Relaxed point defects in BaNiO2 (Cmcm)

Each is one defect in a periodic cell, named by the atoms that it adds and removes. Nearby atoms may have rearranged, and its site needn't be the most stable one. Unless it was free, the lattice is the bulk crystal's, which may come from another functional.

One interstitial Cl atom (Ba16ClNi16O32, net moment 1 μB), relaxed in r2SCAN with the lattice free:
65
Lattice="-5.7782 -9.3101 -0.1934 -5.7785 9.3098 -0.1949 5.4973 -0.0007 -9.4108" pbc="T T T"
Ni -5.974 0.126 -9.73
Ni -3.187 4.553 -9.636
O -1.928 -3.885 -8.587
Ba -3.154 -1.41 -8.572
Ba -0.305 -6.07 -8.513
O 0.968 0.652 -8.477
O -4.712 0.8 -8.491
Ba -0.237 3.163 -8.385
O -1.878 5.265 -8.433
O -1.452 -8.536 -8.301
O -1.537 0.727 -8.334
O 1.344 5.418 -8.331
O 1.397 -4.043 -8.152
Ba 2.707 -1.449 -7.987
Ni -3.146 -4.639 -7.376
Ni -5.979 -0.016 -7.369
Ni -0.238 -0.032 -7.217
Ni -3.106 4.576 -7.207
O -1.865 -5.392 -6.253
O -4.37 -5.439 -6.194
Ba -5.987 -3.277 -6.2
O -7.241 -0.792 -6.202
O -4.734 -0.792 -6.199
Ba -3.151 1.463 -6.204
Ba -3.046 -7.847 -6.002
Ba -0.209 -3.265 -6.006
O -1.458 -0.738 -5.988
O 1.039 -0.738 -6.024
O -4.332 3.918 -5.954
O -1.827 3.871 -6.013
Ni -3.09 -4.734 -5
Ni -5.996 -0.015 -5.031
Ni -0.181 -0.032 -4.796
Ni -3.051 4.671 -4.831
Ba -3.125 -1.449 -4.025
O -1.816 -4.043 -3.861
O -7.263 0.8 -3.91
O -4.744 0.774 -3.905
O -4.319 -4.045 -3.774
O 1.118 0.728 -3.679
Ba -5.892 3.241 -3.694
O -1.762 5.418 -3.682
Ba -0.182 3.164 -3.628
O -4.269 5.426 -3.62
Ba -3.043 7.9 -3.635
O -1.386 0.652 -3.536
Ni -6.001 0.126 -2.671
Ni -3.01 -4.756 -2.572
Ni -2.989 4.67 -2.477
Ni -0.043 0.057 -2.362
O -10.288 -0.65 -1.576
O -4.758 -0.513 -1.559
Ba -5.872 -3.152 -1.522
Ba -8.736 1.53 -1.495
O -7.473 3.918 -1.54
O -7.184 -0.65 -1.414
O -4.221 -5.392 -1.256
Cl -2.958 -2.514 -1.3
Ba -2.958 1.359 -1.302
O -4.208 3.925 -1.27
O -1.708 3.925 -1.333
Ba -5.822 6.158 -1.275
O -1.158 -0.513 -1.043
Ni -5.872 0.057 -0.24
Ni -2.926 4.67 -0.126
